Relaxed structures: Fm-3m NaCl(100) on Pnma YScO3(001)

6 cells of NaCl(100) on 2 of YScO3(001), with [011] along [010]; the film is strained by +0.5% and −2.9% in the plane and +0.7% along its normal. The learned potential PET-MAD placed the film on the substrate, for up to three pairs of terminations. DFT then relaxed up to 6 Å on each side of the interface, with the rest of the substrate held and the rest of the film rigid, and the same atoms of each slab alone.

The interface (42 Cl, 42 Na, 84 O, 28 Sc and 28 Y atoms), relaxed in r2SCAN+rVV10:
224
Lattice="0 7.8883 0 -11.4296 0 0 0 0 50.4" pbc="T T F"
O -9.337 0.181 6.626
O -3.622 0.181 6.626
O -9.34 3.762 6.622
O -3.625 3.762 6.622
O -11.103 5.915 6.891
O -5.389 5.915 6.891
Y -8.353 1.974 7.362
Y -2.638 1.974 7.362
Sc -11.206 3.983 7.407
Sc -5.491 3.983 7.407
Y -8.82 5.918 7.394
Y -3.105 5.918 7.394
Sc -11.205 7.848 7.412
Sc -5.49 7.848 7.412
O -6.083 1.972 7.658
O -0.369 1.972 7.658
O -7.368 4.486 8.479
O -1.653 4.486 8.479
O -7.363 7.343 8.481
O -1.648 7.343 8.481
O -10.348 4.363 9.169
O -4.633 4.363 9.169
O -10.343 7.458 9.169
O -4.629 7.458 9.169
O -8.898 1.971 9.437
O -3.183 1.971 9.437
Y -6.072 5.912 9.947
Y -0.357 5.912 9.947
Sc -8.53 3.961 10.114
Sc -2.815 3.961 10.114
Sc -8.528 7.87 10.114
Sc -2.813 7.87 10.114
Y -11.048 1.973 10.224
Y -5.333 1.973 10.224
O -8.233 5.916 10.815
O -2.518 5.916 10.815
O -6.818 0.572 11.154
O -1.103 0.572 11.154
O -6.818 3.376 11.153
O -1.103 3.376 11.153
O -9.674 0.532 11.786
O -3.959 0.532 11.786
O -9.674 3.413 11.786
O -3.959 3.413 11.786
O -11.104 5.916 12.11
O -5.389 5.916 12.11
Y -8.208 1.972 12.709
Y -2.494 1.972 12.709
Sc -5.715 0 12.812
Sc 0 0 12.812
Sc -5.715 3.944 12.812
Sc 0 3.944 12.812
Y -8.936 5.916 12.914
Y -3.221 5.916 12.914
O -6.041 1.972 13.514
O -0.326 1.972 13.514
O -7.471 4.476 13.837
O -1.756 4.476 13.837
O -7.471 7.357 13.837
O -1.756 7.357 13.837
O -10.328 4.476 14.495
O -4.613 4.476 14.495
O -10.328 7.357 14.495
O -4.613 7.357 14.495
O -8.898 1.972 14.818
O -3.183 1.972 14.818
Y -6.079 5.916 15.417
Y -0.364 5.916 15.417
Sc -8.572 0 15.52
Sc -2.857 0 15.52
Sc -8.572 3.944 15.52
Sc -2.857 3.944 15.52
Y -11.066 1.972 15.623
Y -5.351 1.972 15.623
O -8.246 5.916 16.222
O -2.531 5.916 16.222
O -6.816 0.532 16.545
O -1.102 0.532 16.545
O -6.816 3.413 16.545
O -1.102 3.413 16.545
O -9.674 0.532 17.203
O -3.959 0.532 17.203
O -9.674 3.413 17.203
O -3.959 3.413 17.203
O -11.104 5.916 17.526
O -5.389 5.916 17.526
Y -8.208 1.972 18.126
Y -2.494 1.972 18.126
Sc -5.715 0 18.229
Sc 0 0 18.229
Sc -5.715 3.944 18.229
Sc 0 3.944 18.229
Y -8.936 5.916 18.331
Y -3.221 5.916 18.331
O -6.041 1.972 18.931
O -0.326 1.972 18.931
O -7.471 4.476 19.254
O -1.756 4.476 19.254
O -7.471 7.357 19.254
O -1.756 7.357 19.254
O -10.27 4.502 19.871
O -4.575 4.507 19.877
O -10.27 7.33 19.871
O -4.575 7.325 19.877
O -8.875 1.972 20.271
O -3.192 1.972 20.284
Y -6.134 5.916 20.739
Y -0.396 5.916 20.787
Sc -8.594 0.011 20.946
Sc -8.594 3.933 20.946
Sc -2.89 3.945 20.951
Sc -2.889 7.888 20.951
Y -11.06 1.972 21.069
Y -5.346 1.972 21.107
O -6.654 0.23 21.744
O -0.957 0.258 21.686
O -6.654 3.714 21.744
O -0.957 3.687 21.686
O -8.255 5.916 21.654
O -2.576 5.916 21.662
O -9.706 0.547 22.644
O -9.706 3.398 22.644
O -4.001 0.521 22.693
O -4.001 3.422 22.692
O -11.072 5.916 23.104
Sc -0.184 0.007 23.459
Sc -0.185 3.937 23.459
Sc -5.957 0.002 23.559
Sc -5.957 3.942 23.559
O -5.297 5.916 23.578
Y -8.861 5.915 23.708
O -0.49 1.972 23.759
Y -3.055 5.917 23.764
O -6.186 1.972 23.904
Y -2.679 1.972 23.902
Y -8.463 1.972 23.951
O -7.798 4.151 24.503
O -1.925 4.166 24.492
O -7.799 7.681 24.503
O -1.924 7.666 24.492
Cl -10.162 1.971 26.383
Cl -10.407 5.915 26.389
Na -1.109 4.03 26.642
Na -1.109 7.802 26.642
Cl -2.982 1.972 26.765
Na -8.339 4.036 26.774
Na -8.339 7.795 26.774
Cl -3.036 5.916 27.01
Cl -6.617 1.972 27.149
Na -4.818 0.015 27.205
Na -4.817 3.928 27.205
Cl -6.54 5.916 27.187
Cl -0.913 0.012 29.545
Cl -0.913 3.931 29.545
Na -10.424 1.972 29.603
Na -10.458 5.916 29.645
Na -2.811 1.972 29.747
Cl -8.593 3.959 29.707
Cl -8.593 7.873 29.707
Na -6.692 1.971 29.815
Na -6.657 5.916 29.831
Na -2.832 5.916 29.753
Cl -4.713 0.025 29.865
Cl -4.713 3.918 29.865
Cl -10.456 1.971 32.543
Cl -6.646 1.971 32.543
Cl -2.836 1.971 32.543
Na -8.551 3.943 32.543
Na -4.741 3.943 32.543
Na -0.931 3.943 32.543
Cl -10.456 5.915 32.543
Cl -6.646 5.915 32.543
Cl -2.836 5.915 32.543
Na -8.551 7.887 32.543
Na -4.741 7.887 32.543
Na -0.931 7.887 32.543
Na -10.456 1.971 35.338
Na -6.646 1.971 35.338
Na -2.836 1.971 35.338
Cl -8.551 3.943 35.338
Cl -4.741 3.943 35.338
Cl -0.931 3.943 35.338
Na -10.456 5.915 35.338
Na -6.646 5.915 35.338
Na -2.836 5.915 35.338
Cl -8.551 7.887 35.338
Cl -4.741 7.887 35.338
Cl -0.931 7.887 35.338
Cl -10.456 1.971 38.133
Cl -6.646 1.971 38.133
Cl -2.836 1.971 38.133
Na -8.551 3.943 38.133
Na -4.741 3.943 38.133
Na -0.931 3.943 38.133
Cl -10.456 5.915 38.133
Cl -6.646 5.915 38.133
Cl -2.836 5.915 38.133
Na -8.551 7.887 38.133
Na -4.741 7.887 38.133
Na -0.931 7.887 38.133
Na -10.445 1.975 40.945
Na -6.635 1.975 40.945
Na -2.825 1.975 40.945
Cl -8.547 3.943 40.914
Cl -4.737 3.943 40.914
Cl -0.927 3.943 40.914
Na -10.445 5.919 40.945
Na -6.635 5.919 40.945
Na -2.825 5.919 40.945
Cl -8.547 7.887 40.914
Cl -4.737 7.887 40.914
Cl -0.927 7.887 40.914
Na -8.547 3.942 43.665
Na -4.737 3.942 43.665
Na -0.927 3.942 43.665
Na -8.547 7.886 43.665
Na -4.737 7.886 43.665
Na -0.927 7.886 43.665
Cl -10.453 1.968 43.776
Cl -6.643 1.968 43.776
Cl -2.833 1.968 43.776
Cl -10.453 5.912 43.776
Cl -6.643 5.912 43.776
Cl -2.833 5.912 43.776

The strained slab of Fm-3m NaCl(100) alone (42 Cl and 42 Na atoms), relaxed in r2SCAN+rVV10:
84
Lattice="0 7.8883 0 -11.4296 0 0 0 0 30.24" pbc="T T F"
Cl -10.489 1.964 6.685
Cl -6.679 1.965 6.688
Cl -2.869 1.967 6.685
Cl -10.489 5.912 6.691
Cl -6.676 5.903 6.687
Cl -2.867 5.911 6.69
Na -8.585 3.938 6.799
Na -4.773 3.944 6.8
Na -0.963 3.939 6.799
Na -8.58 7.88 6.798
Na -4.776 7.882 6.798
Na -0.964 7.884 6.797
Na -10.493 1.964 9.5
Na -6.679 1.968 9.502
Na -2.869 1.965 9.499
Cl -8.587 3.939 9.541
Cl -4.776 3.937 9.543
Cl -0.965 3.939 9.541
Na -10.49 5.912 9.505
Na -6.683 5.911 9.505
Na -2.871 5.91 9.506
Cl -8.586 7.882 9.542
Cl -4.777 7.881 9.539
Cl -0.966 7.884 9.542
Na -8.588 0 12.323
Na -4.778 0 12.323
Na -0.968 0 12.323
Cl -10.493 1.972 12.323
Cl -6.683 1.972 12.323
Cl -2.873 1.972 12.323
Na -8.588 3.944 12.323
Na -4.778 3.944 12.323
Na -0.968 3.944 12.323
Cl -10.493 5.916 12.323
Cl -6.683 5.916 12.323
Cl -2.873 5.916 12.323
Cl -8.588 0 15.118
Cl -4.778 0 15.118
Cl -0.968 0 15.118
Na -10.493 1.972 15.118
Na -6.683 1.972 15.118
Na -2.873 1.972 15.118
Cl -8.588 3.944 15.118
Cl -4.778 3.944 15.118
Cl -0.968 3.944 15.118
Na -10.493 5.916 15.118
Na -6.683 5.916 15.118
Na -2.873 5.916 15.118
Na -8.588 0 17.913
Na -4.778 0 17.913
Na -0.968 0 17.913
Cl -10.493 1.972 17.913
Cl -6.683 1.972 17.913
Cl -2.873 1.972 17.913
Na -8.588 3.944 17.913
Na -4.778 3.944 17.913
Na -0.968 3.944 17.913
Cl -10.493 5.916 17.913
Cl -6.683 5.916 17.913
Cl -2.873 5.916 17.913
Cl -8.584 -0.001 20.694
Cl -4.774 -0.001 20.694
Cl -0.964 -0.001 20.694
Na -10.482 1.976 20.725
Na -6.672 1.976 20.725
Na -2.862 1.976 20.725
Cl -8.584 3.943 20.694
Cl -4.774 3.943 20.694
Cl -0.964 3.943 20.694
Na -10.482 5.92 20.725
Na -6.672 5.92 20.725
Na -2.862 5.92 20.725
Na -8.584 3.942 23.445
Na -4.774 3.942 23.445
Na -0.965 3.942 23.445
Na -8.584 7.887 23.445
Na -4.774 7.887 23.445
Na -0.965 7.887 23.445
Cl -10.49 1.969 23.555
Cl -6.68 1.969 23.555
Cl -2.87 1.969 23.555
Cl -10.49 5.913 23.555
Cl -6.68 5.913 23.555
Cl -2.87 5.913 23.555
